Relaxed point defects in In2SnO5 (Cmcm)

Each is one defect in a periodic cell, named by the atoms that it adds and removes. Nearby atoms may have rearranged, and its site needn't be the most stable one. Unless it was free, the lattice is the bulk crystal's, which may come from another functional.

One interstitial In atom (In21O50Sn10, charge +3), loosely relaxed in r2SCAN:
81
Lattice="0 0 -10.5006 0 10.7266 0 10.0453 5.3633 0" pbc="T T T"
In 1.925 6.911 -9.854
In 6.093 6.91 -9.855
In 10.017 6.854 -9.832
In 4.007 12.193 -9.816
In 8.045 12.215 -9.833
O 1.991 2.167 -9.612
O 8.043 7.552 -9.588
O 6.025 12.891 -9.61
O 10.019 12.913 -9.587
O 4.012 10.118 -9.351
O 4.009 7.2 -9.319
O 8.056 10.214 -9.298
O 10.009 15.578 -9.297
O 2.324 4.863 -9.185
O 5.696 4.863 -9.185
O 4.009 2.727 -7.877
Sn 1.939 3.297 -7.877
Sn 6.079 3.297 -7.877
In 4.01 5.477 -7.877
O 1.992 8.135 -7.877
O 6.029 8.132 -7.877
O 10.026 8.133 -7.877
Sn 4.01 8.798 -7.877
Sn 8.021 8.826 -7.877
O 8.037 13.493 -7.876
Sn 10.044 14.188 -7.877
O 2.323 4.863 -6.569
O 5.696 4.863 -6.568
O 8.052 10.214 -6.456
O 10.006 15.578 -6.456
O 4.009 7.198 -6.436
O 4.009 10.118 -6.402
O 8.044 7.552 -6.165
O 10.019 12.912 -6.167
O 1.992 2.166 -6.142
O 6.026 12.891 -6.144
In 1.925 6.911 -5.9
In 6.093 6.91 -5.899
In 10.018 6.854 -5.922
In 4.009 12.193 -5.938
In 8.045 12.215 -5.921
In 2.019 3.888 -4.547
In 5.998 3.886 -4.547
In 8.033 9.287 -4.531
In 10.027 14.648 -4.532
O 0.005 3.244 -4.362
O 4.008 3.228 -4.366
O 2.031 8.564 -4.36
O 5.986 8.563 -4.358
In 4.009 9.316 -4.43
O 8.011 13.969 -4.363
O 1.925 5.896 -4.057
O 6.093 5.894 -4.057
O 0.018 0.565 -4.02
O 4.014 11.309 -4.018
O 8.005 11.292 -4.019
Sn 0.005 1.989 -2.627
O 2.011 2.676 -2.627
Sn 1.967 7.296 -2.627
Sn 6.048 7.294 -2.626
O 4.008 7.944 -2.627
O 8.023 8.034 -2.627
Sn 4.009 12.733 -2.627
Sn 8.012 12.714 -2.627
O 6.006 13.403 -2.626
O 10.038 13.397 -2.627
O 0.016 0.565 -1.234
O 1.924 5.895 -1.197
O 6.094 5.893 -1.197
O 4.007 11.309 -1.235
O 8 11.292 -1.234
O 0.005 3.243 -0.892
O 4.008 3.227 -0.887
O 2.031 8.564 -0.894
O 5.986 8.563 -0.894
O 8.011 13.968 -0.89
In 4.009 9.315 -0.822
In 2.019 3.888 -0.707
In 5.998 3.886 -0.705
In 8.034 9.287 -0.722
In 10.027 14.648 -0.721

One interstitial In atom (In21O50Sn10, charge +1), loosely relaxed in r2SCAN:
81
Lattice="0 0 -10.5006 0 10.7266 0 10.0453 5.3633 0" pbc="T T T"
In 1.924 6.909 -9.853
In 6.093 6.906 -9.853
In 10.019 6.855 -9.831
In 4.009 12.189 -9.811
In 8.044 12.216 -9.832
O 1.99 2.158 -9.617
O 8.046 7.551 -9.595
O 6.028 12.882 -9.617
O 10.016 12.913 -9.592
O 4.015 10.125 -9.351
O 4.009 7.22 -9.338
O 8.069 10.215 -9.297
O 9.993 15.58 -9.297
O 2.305 4.859 -9.193
O 5.707 4.859 -9.193
O 4.009 2.714 -7.876
Sn 1.94 3.295 -7.877
Sn 6.079 3.294 -7.877
In 4.008 5.487 -7.876
O 1.986 8.147 -7.876
O 6.033 8.142 -7.877
O 10.023 8.124 -7.876
Sn 4.01 8.804 -7.877
Sn 8.023 8.823 -7.878
O 8.04 13.482 -7.878
Sn 10.038 14.185 -7.877
O 2.311 4.861 -6.561
O 5.707 4.859 -6.561
O 8.057 10.215 -6.458
O 9.98 15.58 -6.457
O 4.01 7.223 -6.415
O 4.006 10.126 -6.404
O 8.047 7.551 -6.162
O 10.017 12.912 -6.163
O 1.99 2.158 -6.138
O 6.029 12.883 -6.137
In 1.925 6.911 -5.9
In 6.094 6.906 -5.902
In 10.019 6.855 -5.922
In 4.009 12.19 -5.942
In 8.045 12.216 -5.922
In 2.016 3.89 -4.55
In 6 3.885 -4.551
In 8.034 9.285 -4.533
In 10.025 14.647 -4.532
O 0.002 3.246 -4.361
O 4.008 3.231 -4.361
O 2.022 8.574 -4.358
O 5.994 8.569 -4.357
In 4.008 9.309 -4.439
O 8.013 13.97 -4.361
O 1.915 5.896 -4.053
O 6.117 5.892 -4.054
O 0.033 0.564 -4.018
O 4.019 11.306 -4.017
O 8.01 11.29 -4.018
Sn 0.006 1.992 -2.627
O 2.008 2.674 -2.627
Sn 1.966 7.3 -2.626
Sn 6.051 7.296 -2.628
O 4.009 7.936 -2.627
O 8.029 8.032 -2.627
Sn 4.009 12.731 -2.626
Sn 8.014 12.717 -2.627
O 6.009 13.398 -2.626
O 10.033 13.395 -2.626
O 0.019 0.564 -1.235
O 1.913 5.895 -1.2
O 6.109 5.892 -1.201
O 4.001 11.306 -1.236
O 7.995 11.29 -1.236
O 0.003 3.245 -0.89
O 4.008 3.23 -0.889
O 2.023 8.572 -0.892
O 5.993 8.569 -0.895
O 8.014 13.97 -0.89
In 4.008 9.309 -0.816
In 2.017 3.889 -0.703
In 6 3.886 -0.702
In 8.033 9.284 -0.721
In 10.026 14.647 -0.721

One interstitial In atom (In21O50Sn10, charge +2, atomic moments summing to 0.7 μB), loosely relaxed in r2SCAN:
81
Lattice="0 0 -10.5006 0 10.7266 0 10.0453 5.3633 0" pbc="T T T"
In 1.924 6.911 -9.853
In 6.093 6.908 -9.854
In 10.018 6.856 -9.832
In 4.008 12.19 -9.814
In 8.044 12.215 -9.832
O 1.99 2.163 -9.614
O 8.044 7.551 -9.592
O 6.026 12.886 -9.613
O 10.018 12.913 -9.59
O 4.014 10.121 -9.351
O 4.009 7.209 -9.327
O 8.069 10.214 -9.298
O 9.998 15.58 -9.297
O 2.314 4.861 -9.189
O 5.701 4.861 -9.189
O 4.009 2.721 -7.877
Sn 1.94 3.297 -7.877
Sn 6.079 3.295 -7.877
In 4.008 5.481 -7.876
O 1.988 8.142 -7.876
O 6.031 8.138 -7.877
O 10.025 8.128 -7.876
Sn 4.01 8.801 -7.877
Sn 8.023 8.824 -7.877
O 8.039 13.486 -7.878
Sn 10.04 14.187 -7.877
O 2.317 4.862 -6.565
O 5.701 4.861 -6.565
O 8.056 10.215 -6.457
O 9.984 15.579 -6.456
O 4.01 7.211 -6.425
O 4.005 10.122 -6.403
O 8.045 7.552 -6.164
O 10.018 12.912 -6.165
O 1.991 2.162 -6.141
O 6.028 12.887 -6.141
In 1.926 6.912 -5.9
In 6.094 6.909 -5.901
In 10.019 6.855 -5.922
In 4.009 12.191 -5.94
In 8.045 12.216 -5.922
In 2.018 3.889 -4.548
In 5.998 3.886 -4.55
In 8.033 9.285 -4.532
In 10.026 14.647 -4.532
O 0.004 3.245 -4.361
O 4.008 3.229 -4.364
O 2.026 8.569 -4.358
O 5.99 8.566 -4.357
In 4.008 9.312 -4.435
O 8.012 13.97 -4.361
O 1.921 5.896 -4.055
O 6.107 5.893 -4.055
O 0.034 0.564 -4.019
O 4.019 11.308 -4.017
O 8.009 11.29 -4.019
Sn 0.007 1.991 -2.627
O 2.01 2.676 -2.627
Sn 1.966 7.298 -2.626
Sn 6.049 7.295 -2.627
O 4.008 7.94 -2.627
O 8.027 8.031 -2.627
Sn 4.009 12.731 -2.626
Sn 8.012 12.715 -2.627
O 6.007 13.401 -2.627
O 10.035 13.395 -2.626
O 0.02 0.565 -1.234
O 1.919 5.895 -1.198
O 6.101 5.893 -1.199
O 4.001 11.307 -1.236
O 7.992 11.29 -1.235
O 0.004 3.245 -0.891
O 4.008 3.229 -0.887
O 2.027 8.568 -0.893
O 5.989 8.566 -0.896
O 8.013 13.969 -0.89
In 4.008 9.312 -0.82
In 2.018 3.889 -0.705
In 5.999 3.886 -0.704
In 8.034 9.285 -0.722
In 10.027 14.647 -0.721

O in place of one Sn atom (In20O51Sn9, charge +2, atomic moments summing to 1.7 μB), loosely relaxed in r2SCAN:
80
Lattice="0 0 -10.5006 0 10.7266 0 10.0453 5.3633 0" pbc="T T T"
In 1.991 6.812 -9.81
In 6.019 6.832 -9.798
In 10.033 7.015 -9.829
In 3.995 12.189 -9.815
In 7.974 12.179 -9.808
O 10.006 12.864 -9.818
O 1.999 2.132 -9.581
O 4 7.5 -9.57
O 8.025 7.509 -9.592
O 5.987 12.893 -9.611
O 2.049 4.799 -9.311
O 6.115 4.822 -9.287
O 4.044 10.176 -9.29
O 8.092 10.174 -9.308
O 9.996 15.63 -9.017
O 3.996 2.73 -7.872
Sn 2.014 3.424 -7.876
Sn 5.956 3.429 -7.888
O 2.098 7.877 -7.907
O 6.029 8.095 -7.886
O 10.036 8.141 -7.878
Sn 4.067 8.788 -7.867
Sn 8.012 8.791 -7.882
O 7.937 13.25 -7.851
O 10.035 14.907 -7.877
O 9.981 15.632 -6.74
O 5.976 4.816 -6.466
O 3.911 10.185 -6.47
O 1.94 4.805 -6.449
O 7.978 10.168 -6.448
O 2 2.139 -6.169
O 8.026 7.504 -6.175
O 6.027 12.866 -6.189
O 4.045 7.532 -6.137
In 2.057 6.813 -5.952
In 4.006 12.195 -5.959
In 6.035 6.828 -5.939
In 10.036 7.015 -5.927
O 0.026 7.501 -5.94
In 8.037 12.18 -5.947
In 2.008 3.881 -4.524
In 6.007 3.881 -4.546
In 4.022 9.244 -4.542
In 8.01 9.245 -4.52
In 10.043 14.541 -4.522
O 4.005 3.186 -4.361
O 8.023 13.932 -4.365
O 10.028 8.55 -4.319
O 2.012 8.587 -4.332
O 6.027 8.562 -4.318
O 10.039 5.846 -4.137
O 2.086 5.894 -4.027
O 6.066 5.887 -4.029
O 4.102 11.253 -4.049
O 8.121 11.259 -4.029
O 1.986 2.558 -2.645
Sn 10.036 7.234 -2.627
Sn 2.018 7.31 -2.629
Sn 6.008 7.289 -2.617
O 8.042 7.923 -2.608
O 4.008 7.992 -2.616
Sn 4.021 12.651 -2.638
Sn 8.011 12.673 -2.629
O 10.036 13.344 -2.629
O 6.021 13.355 -2.643
O 1.904 5.894 -1.23
O 5.918 5.89 -1.207
O 3.971 11.25 -1.226
O 7.946 11.257 -1.231
O 10.032 5.845 -1.119
O 0.001 3.186 -0.935
O 4.003 3.196 -0.934
O 6.021 8.549 -0.894
O 2.005 8.569 -0.894
O 8.014 13.948 -0.923
In 2.019 3.879 -0.738
In 6.006 3.881 -0.712
In 4.018 9.244 -0.711
In 8.02 9.244 -0.731
In 10.03 14.541 -0.734

O in place of one Sn atom (In20O51Sn9, charge -2), loosely relaxed in r2SCAN:
80
Lattice="0 0 -10.5006 0 10.7266 0 10.0453 5.3633 0" pbc="T T T"
O 10.031 12.79 -9.988
In 0.006 1.554 -9.805
In 6.025 6.804 -9.804
In 4.005 12.17 -9.811
In 8.068 12.221 -9.751
In 1.956 6.886 -9.743
O 4.053 7.51 -9.693
O 5.979 12.871 -9.708
O 2.021 2.17 -9.604
O 8.034 7.477 -9.58
O 2.013 4.826 -9.289
O 6.017 4.79 -9.272
O 4.083 10.161 -9.275
O 8.049 10.157 -9.294
O 0.291 10.317 -9.062
O 4.023 2.694 -7.879
O 0.004 2.77 -7.878
Sn 6.035 3.341 -7.876
Sn 2.031 3.424 -7.878
O 2.145 7.903 -7.877
O 6.017 8.049 -7.878
Sn 3.994 8.719 -7.877
Sn 8.012 8.76 -7.878
O 7.858 13.199 -7.875
O 9.554 15.316 -7.88
O 0.281 10.31 -6.688
O 1.984 4.823 -6.466
O 5.997 4.79 -6.481
O 4.072 10.16 -6.479
O 8.039 10.154 -6.457
O 2.022 2.167 -6.154
O 8.036 7.474 -6.18
O 4.057 7.509 -6.064
In 0.008 1.551 -5.952
In 1.961 6.884 -6.016
In 8.066 12.221 -6.003
O 5.976 12.871 -6.047
In 6.028 6.802 -5.948
In 4.005 12.169 -5.942
O 10.034 12.775 -5.755
In 0.005 9.162 -4.631
In 4.047 9.213 -4.554
In 5.999 3.847 -4.548
In 2.006 3.923 -4.537
In 8.04 9.274 -4.528
O 3.977 3.213 -4.309
O 2.041 8.641 -4.294
O 6.069 8.563 -4.32
O 10.043 8.558 -4.334
O 8.007 14.006 -4.3
O 0 0.477 -4.101
O 2.117 5.924 -4.041
O 6.061 5.873 -4.032
O 3.983 11.238 -4.029
O 7.936 11.276 -4.031
Sn 0.004 1.859 -2.627
O 1.972 2.573 -2.628
Sn 2.012 7.337 -2.629
Sn 6.04 7.284 -2.626
O 8.071 7.927 -2.626
O 0.002 7.96 -2.629
O 4.058 7.972 -2.626
Sn 4.001 12.654 -2.627
Sn 8.038 12.703 -2.628
O 5.993 13.326 -2.626
O 10.044 5.839 -1.154
O 2.07 5.922 -1.217
O 6.035 5.875 -1.219
O 3.977 11.24 -1.223
O 7.951 11.279 -1.22
O 2.043 8.639 -0.961
O 8.008 14.011 -0.962
O -0.001 3.192 -0.916
O 3.979 3.216 -0.947
O 6.071 8.567 -0.935
In 6.001 3.847 -0.704
In 2.007 3.922 -0.716
In 4.048 9.214 -0.7
In 8.042 9.274 -0.724
In 0.006 9.164 -0.623

O in place of one Sn atom (In20O51Sn9, charge -4), loosely relaxed in r2SCAN:
80
Lattice="0 0 -10.5006 0 10.7266 0 10.0453 5.3633 0" pbc="T T T"
O 0.064 7.182 -10.429
In 8.12 12.196 -9.889
In 1.97 6.912 -9.783
In 6.044 6.863 -9.816
In 4.003 12.194 -9.771
In 0.035 1.317 -9.713
O 4.055 7.551 -9.692
O 2.012 2.232 -9.617
O 8.07 7.474 -9.546
O 6.05 12.889 -9.518
O 0.777 10.216 -9.447
O 2.018 4.868 -9.268
O 5.974 4.852 -9.263
O 4.2 10.186 -9.263
O 8.061 10.165 -9.304
O 8.81 13.521 -8.463
O 3.967 2.715 -7.872
O 0 2.76 -7.863
Sn 1.974 3.441 -7.881
O 2.151 7.858 -7.888
O 6.022 8.077 -7.877
Sn 3.973 8.741 -7.88
Sn 8.042 8.774 -7.876
Sn 5.916 3.442 -7.838
O 7.871 13.823 -7.373
O 1.966 4.829 -6.462
O 4.006 10.187 -6.476
O 7.997 10.225 -6.494
O 9.975 15.614 -6.49
O 5.707 4.853 -6.432
O 2.005 2.191 -6.136
O 4.055 7.542 -6.078
O 8.036 7.554 -6.142
O 5.94 12.875 -6.086
In 1.956 6.891 -6.007
In 0.012 1.415 -5.913
In 6.035 6.855 -5.942
In 3.969 12.188 -5.917
In 8.05 12.259 -5.911
O 10.032 12.642 -5.633
In 10.04 14.587 -4.728
In 8.047 9.286 -4.564
In 1.989 3.917 -4.539
In 5.984 3.883 -4.53
In 4.028 9.23 -4.549
O 6.057 8.594 -4.361
O 3.976 3.222 -4.301
O 2.049 8.608 -4.324
O 10.041 8.606 -4.312
O 7.969 13.996 -4.291
O 0.15 0.531 -3.952
O 2.185 5.909 -4.041
O 6.161 5.908 -4.028
O 4.018 11.258 -4.001
O 7.863 11.271 -4.01
O 4.099 7.999 -2.653
O 10.043 13.327 -2.692
O 2.01 2.624 -2.58
Sn 2.004 7.329 -2.645
Sn 6.054 7.326 -2.629
Sn 10.028 7.289 -2.576
O 8.033 8.04 -2.643
Sn 4.007 12.687 -2.596
Sn 8.056 12.719 -2.631
O 5.979 13.374 -2.61
O 7.78 11.254 -1.273
O 2.305 5.91 -1.25
O 6.032 5.899 -1.224
O 9.675 5.921 -1.192
O 4.002 11.271 -1.193
O 2.083 8.654 -1.071
O 8.012 13.989 -0.969
O 4.033 3.206 -0.857
O 0.015 3.287 -0.947
O 6.071 8.57 -0.893
In 2.022 3.942 -0.683
In 6.041 3.88 -0.677
In 4.042 9.24 -0.7
In 8.066 9.262 -0.716
In 0.043 9.226 -0.577

O in place of one Sn atom (In20O51Sn9, charge +1, atomic moments summing to 2.5 μB), loosely relaxed in r2SCAN:
80
Lattice="0 0 -10.5006 0 10.7266 0 10.0453 5.3633 0" pbc="T T T"
O 10.016 12.822 -9.857
In 6.031 6.81 -9.804
In 10.035 7.012 -9.82
In 3.981 12.173 -9.81
In 7.939 12.182 -9.772
In 2.055 6.835 -9.726
O 4.057 7.522 -9.657
O 5.95 12.886 -9.679
O 1.998 2.135 -9.58
O 8.026 7.498 -9.591
O 2.036 4.801 -9.295
O 6.072 4.799 -9.285
O 4.011 10.165 -9.274
O 8.058 10.162 -9.313
O 9.983 15.627 -9.022
O 4.011 2.709 -7.876
Sn 2.034 3.416 -7.872
Sn 6.021 3.373 -7.887
O 2.11 7.869 -7.853
O 6.016 8.07 -7.882
O 10.036 8.147 -7.879
Sn 4.011 8.737 -7.87
Sn 7.99 8.778 -7.887
O 0.008 9.537 -7.877
O 7.924 13.23 -7.9
O 9.978 15.626 -6.73
O 6.016 4.8 -6.482
O 3.954 10.164 -6.472
O 7.988 10.163 -6.463
O 1.971 4.799 -6.444
O 1.998 2.13 -6.173
O 8.028 7.503 -6.174
O 4.081 7.525 -6.073
O 5.97 12.883 -6.103
In 2.093 6.819 -5.986
In 3.994 12.177 -5.955
In 7.971 12.195 -6.027
In 6.048 6.807 -5.948
In 10.035 7.012 -5.938
O 0.013 7.455 -5.896
In 5.993 3.867 -4.557
In 2.003 3.897 -4.518
In 4.033 9.233 -4.544
In 8.016 9.27 -4.528
In 10.044 14.561 -4.512
O 8.03 13.961 -4.363
O 3.98 3.203 -4.326
O 2.007 8.603 -4.323
O 6.047 8.577 -4.3
O 10.031 8.563 -4.335
O 10.042 5.864 -4.133
O 8.109 11.292 -4.069
O 2.029 5.916 -4.028
O 6.058 5.881 -4.032
O 4.039 11.247 -4.038
O 1.969 2.568 -2.634
Sn 2.018 7.325 -2.613
Sn 6.022 7.29 -2.624
Sn 10.037 7.253 -2.628
O 8.06 7.931 -2.622
O 4.011 7.978 -2.614
Sn 4.007 12.652 -2.633
Sn 8.011 12.684 -2.643
O 6.015 13.341 -2.643
O 10.036 13.349 -2.627
O 1.922 5.932 -1.186
O 5.989 5.881 -1.221
O 3.977 11.245 -1.225
O 8 11.276 -1.228
O 10.031 5.863 -1.123
O 3.98 3.212 -0.953
O -0.001 3.2 -0.922
O 1.996 8.602 -0.892
O 6.045 8.565 -0.932
O 8.019 13.962 -0.934
In 2.011 3.91 -0.729
In 5.995 3.867 -0.711
In 4.034 9.232 -0.699
In 8.022 9.257 -0.738
In 10.026 14.559 -0.741

O in place of one Sn atom (In20O51Sn9, charge -1, atomic moments summing to 0.9 μB), loosely relaxed in r2SCAN:
80
Lattice="0 0 -10.5006 0 10.7266 0 10.0453 5.3633 0" pbc="T T T"
O 10.043 12.842 -9.979
In 0.014 1.622 -9.844
In 6.028 6.799 -9.806
In 4.025 12.16 -9.806
In 1.959 6.877 -9.74
O 4.056 7.508 -9.695
In 8.086 12.225 -9.745
O 6.001 12.865 -9.682
O 2.026 2.136 -9.589
O 8.04 7.477 -9.581
O 1.985 4.811 -9.292
O 6.039 4.789 -9.272
O 4.041 10.153 -9.271
O 8.07 10.161 -9.293
O 0.107 10.301 -9.001
O 0.009 2.746 -7.877
O 4.032 2.7 -7.878
Sn 6.051 3.345 -7.877
Sn 2.043 3.413 -7.877
O 2.144 7.891 -7.878
O 6.023 8.052 -7.877
Sn 3.998 8.708 -7.877
Sn 8.014 8.764 -7.877
O 7.917 13.253 -7.876
O 9.386 15.472 -7.879
O 0.097 10.299 -6.749
O 1.983 4.811 -6.463
O 6.032 4.79 -6.482
O 4.039 10.153 -6.484
O 8.065 10.161 -6.461
O 2.026 2.135 -6.167
O 8.041 7.476 -6.175
O 4.056 7.508 -6.06
O 6 12.864 -6.073
In 1.959 6.878 -6.016
In 4.025 12.16 -5.95
In 8.086 12.225 -6.008
In 0.014 1.622 -5.912
In 6.028 6.799 -5.949
O 10.043 12.84 -5.773
In 5.996 3.848 -4.553
In 4.055 9.208 -4.556
In 2.028 3.927 -4.531
In 8.037 9.279 -4.528
In 10.041 14.499 -4.521
O 0.009 3.194 -4.335
O 3.983 3.198 -4.32
O 2.047 8.648 -4.275
O 6.078 8.56 -4.318
O 7.997 14.004 -4.272
O 0.021 0.469 -4.117
O 2.091 5.925 -4.047
O 6.049 5.87 -4.035
O 4.01 11.232 -4.036
O 7.968 11.278 -4.044
Sn 0.014 1.861 -2.627
O 1.979 2.562 -2.627
Sn 2.043 7.324 -2.628
Sn 6.047 7.277 -2.627
O 0 7.936 -2.627
O 8.087 7.915 -2.627
O 4.068 7.959 -2.627
Sn 4.007 12.637 -2.627
Sn 8.007 12.68 -2.627
O 5.984 13.316 -2.627
O 2.087 5.924 -1.209
O 6.044 5.87 -1.22
O 4.006 11.231 -1.218
O 7.961 11.279 -1.208
O 0.02 0.469 -1.138
O 2.048 8.646 -0.978
O 7.997 14.005 -0.982
O 0.009 3.194 -0.92
O 3.983 3.197 -0.933
O 6.079 8.559 -0.936
In 5.997 3.848 -0.7
In 2.028 3.927 -0.723
In 4.056 9.207 -0.698
In 8.037 9.279 -0.726
In 10.042 14.499 -0.731

O in place of one Sn atom (In20O51Sn9, charge -3, atomic moments summing to 0.9 μB), loosely relaxed in r2SCAN:
80
Lattice="0 0 -10.5006 0 10.7266 0 10.0453 5.3633 0" pbc="T T T"
O 0.053 7.172 -10.377
In 8.119 12.22 -9.903
In 1.981 6.877 -9.778
In 6.041 6.869 -9.815
In 4.036 12.197 -9.775
In 10.039 6.705 -9.693
O 4.059 7.542 -9.691
O 1.991 2.124 -9.584
O 8.057 7.507 -9.57
O 6.097 12.883 -9.488
O 2.027 4.818 -9.285
O 5.978 4.853 -9.277
O 0.245 10.073 -9.3
O 4.099 10.182 -9.269
O 8.061 10.2 -9.294
O 8.839 13.672 -8.467
O 3.979 2.715 -7.89
Sn 1.972 3.41 -7.881
O 2.143 7.86 -7.899
O 6.024 8.09 -7.879
O 10.031 8.116 -7.868
Sn 3.974 8.732 -7.878
Sn 8.035 8.797 -7.873
Sn 5.921 3.465 -7.842
O 7.94 13.908 -7.399
O 1.967 4.822 -6.481
O 4.033 10.185 -6.482
O 8.011 10.234 -6.485
O 10.03 15.621 -6.493
O 5.732 4.864 -6.433
O 2.013 2.178 -6.143
O 4.05 7.545 -6.076
O 8.034 7.562 -6.143
O 5.985 12.883 -6.143
In 1.958 6.881 -6.015
In 0.005 1.427 -5.906
In 6.035 6.869 -5.936
In 3.993 12.188 -5.933
In 8.054 12.258 -5.894
O 10.032 12.66 -5.662
In 0.003 9.226 -4.73
In 2.005 3.922 -4.555
In 4.029 9.233 -4.551
In 8.057 9.276 -4.559
In 5.989 3.901 -4.531
O 0.011 3.244 -4.31
O 3.993 3.208 -4.33
O 2.046 8.618 -4.304
O 6.061 8.597 -4.344
O 7.972 13.99 -4.302
O 2.183 5.914 -4.048
O 6.151 5.917 -4.025
O 4.029 11.26 -4.015
O 7.859 11.261 -4.01
O 0.082 0.527 -3.948
O 10.04 13.322 -2.676
Sn 0.012 1.939 -2.58
O 2.032 2.638 -2.59
Sn 2.017 7.327 -2.642
Sn 6.058 7.335 -2.626
O 4.088 7.999 -2.637
O 8.054 8.015 -2.623
Sn 4.018 12.677 -2.606
Sn 8.039 12.709 -2.645
O 5.976 13.39 -2.616
O 7.778 11.259 -1.274
O 2.289 5.906 -1.246
O 6.063 5.908 -1.224
O 9.946 5.905 -1.161
O 4.026 11.268 -1.197
O 2.069 8.653 -1.021
O 7.997 13.986 -0.982
O 0.018 3.274 -0.935
O 6.074 8.581 -0.897
O 4.035 3.185 -0.833
In 2.024 3.922 -0.695
In 6.031 3.896 -0.691
In 0.022 9.175 -0.675
In 4.049 9.236 -0.706
In 8.069 9.274 -0.711

O in place of one In atom (In19O51Sn10, charge +1, atomic moments summing to 1.7 μB), loosely relaxed in r2SCAN:
80
Lattice="0 0 -10.5006 0 10.7266 0 10.0453 5.3633 0" pbc="T T T"
O 0.004 0.917 -10.183
In 6.034 6.848 -9.793
In 2.034 6.854 -9.784
In 4.011 12.208 -9.794
In 8.009 12.217 -9.784
O 2.028 2.226 -9.596
O 4.022 7.533 -9.577
O 8.018 7.588 -9.597
O -0.001 7.69 -9.586
O 6.021 12.897 -9.577
O 0.044 10.444 -9.533
O 6.025 4.833 -9.279
O 1.893 4.861 -9.256
O 4.038 10.195 -9.279
O 8.16 10.225 -9.255
O 3.995 2.739 -7.881
Sn 1.963 3.414 -7.867
Sn 6.002 3.427 -7.869
O 1.992 8.111 -7.866
O 6.05 8.102 -7.879
Sn 4.042 8.789 -7.869
Sn 8.083 8.775 -7.869
O 8.051 13.474 -7.864
Sn 10.044 14.031 -7.759
O 0 2.827 -7.714
O 2.125 4.82 -6.461
O 6.069 4.827 -6.461
O 3.956 10.19 -6.462
O 7.909 10.182 -6.464
O 10.04 15.538 -6.489
O 4.026 7.521 -6.175
O 6.018 12.882 -6.176
O 2.015 2.129 -6.136
O 0 7.451 -6.102
O 8.03 7.491 -6.137
In 0 1.485 -5.942
In 2.049 6.815 -5.926
In 6.025 6.84 -5.945
In 4.018 12.203 -5.945
In 7.996 12.177 -5.927
In 2.043 3.869 -4.562
In 8 9.232 -4.563
In 6.025 3.889 -4.544
In -0.001 9.226 -4.52
In 4.018 9.253 -4.544
O 10.044 8.59 -4.419
O 4.037 3.197 -4.343
O 2.008 8.566 -4.333
O 6.006 8.561 -4.343
O 8.035 13.927 -4.335
O 2.017 5.879 -4.019
O 5.968 5.894 -4.026
O 8.044 11.242 -4.02
O 4.095 11.258 -4.027
O 0.002 0.52 -3.926
O 2.023 2.584 -2.665
Sn 10.044 7.459 -2.68
O 8.021 7.95 -2.665
Sn 2.051 7.286 -2.622
Sn 6.027 7.31 -2.623
O 4.026 8.004 -2.605
Sn 7.991 12.649 -2.622
Sn 4.017 12.671 -2.623
O 10.043 13.301 -2.633
O 6.018 13.369 -2.603
O -0.001 3.438 -1.184
O 2.072 5.919 -1.184
O 6.051 5.906 -1.207
O 3.98 11.268 -1.209
O 7.96 11.281 -1.184
O 10.025 5.916 -1.093
O 3.987 3.216 -0.898
O 2.015 8.594 -0.915
O 6.058 8.58 -0.899
O 8.031 13.957 -0.912
In 0.001 9.099 -0.807
In 1.961 3.882 -0.665
In 5.996 3.894 -0.696
In 8.084 9.245 -0.664
In 4.051 9.258 -0.698

O in place of one In atom (In19O51Sn10, charge -1), loosely relaxed in r2SCAN:
80
Lattice="0 0 -10.5006 0 10.7266 0 10.0453 5.3633 0" pbc="T T T"
O 9.935 6.153 -10.117
In 2.044 6.848 -9.811
In 6.058 6.861 -9.768
In 3.993 12.233 -9.78
In 8.011 12.214 -9.818
O 2.098 2.277 -9.581
O 4.036 7.538 -9.589
O 0.004 7.619 -9.634
O 7.939 7.655 -9.559
O 6.022 12.903 -9.595
O 9.556 15.599 -9.57
O 5.917 4.836 -9.275
O 4.052 10.204 -9.276
O 1.866 4.896 -9.228
O 8.172 10.267 -9.22
Sn 1.962 3.394 -7.882
Sn 6.013 3.43 -7.866
O 1.993 8.16 -7.914
Sn 4.035 8.794 -7.864
Sn 8.082 8.769 -7.867
O 8.055 13.505 -7.906
Sn 10.041 14.163 -7.895
O 4.05 2.737 -7.802
O 5.995 8.108 -7.79
O -0.001 2.954 -7.551
O 2.191 4.803 -6.461
O 6.127 4.831 -6.455
O 0.024 10.216 -6.508
O 3.952 10.192 -6.45
O 7.853 10.167 -6.446
O 0.004 7.508 -6.201
O 2.038 2.114 -6.11
O 3.975 7.516 -6.146
O 8.009 7.477 -6.098
O 6.071 12.881 -6.148
In 2.002 6.801 -5.969
In 8.046 12.166 -5.968
In 0.001 1.516 -5.92
In 6 6.846 -5.938
In 4.045 12.21 -5.943
In 2.031 3.836 -4.561
In 0.01 9.223 -4.573
In 8.027 9.193 -4.55
In 6.05 3.879 -4.546
In 4.008 9.24 -4.542
O 0.006 3.18 -4.355
O 4.048 3.203 -4.34
O 1.998 8.552 -4.333
O 6.01 8.567 -4.319
O 8.064 13.914 -4.343
O 1.935 5.863 -4.05
O 5.914 5.885 -4.02
O 4.107 11.249 -4.023
O 8.123 11.222 -4.049
O 0.012 0.481 -3.92
O 2.03 2.548 -2.663
O 8.037 7.877 -2.651
Sn 0.018 1.989 -2.6
Sn 2.05 7.247 -2.631
Sn 6.034 7.302 -2.614
O 0.009 7.905 -2.641
O 4.015 7.97 -2.628
Sn 8.004 12.608 -2.639
Sn 4.024 12.671 -2.623
O 6.036 13.333 -2.649
O 0.001 3.41 -1.171
O 2.111 5.863 -1.205
O 6.101 5.903 -1.196
O 7.954 11.224 -1.207
O 4.031 11.272 -1.202
O 0.325 0.47 -1.023
O 4.019 3.243 -0.961
O 6.037 8.601 -0.954
O 8.014 13.912 -0.968
O 2.031 8.552 -0.924
In -0.001 9.087 -0.826
In 6.006 3.893 -0.7
In 4.047 9.26 -0.7
In 1.965 3.824 -0.602
In 8.088 9.19 -0.592
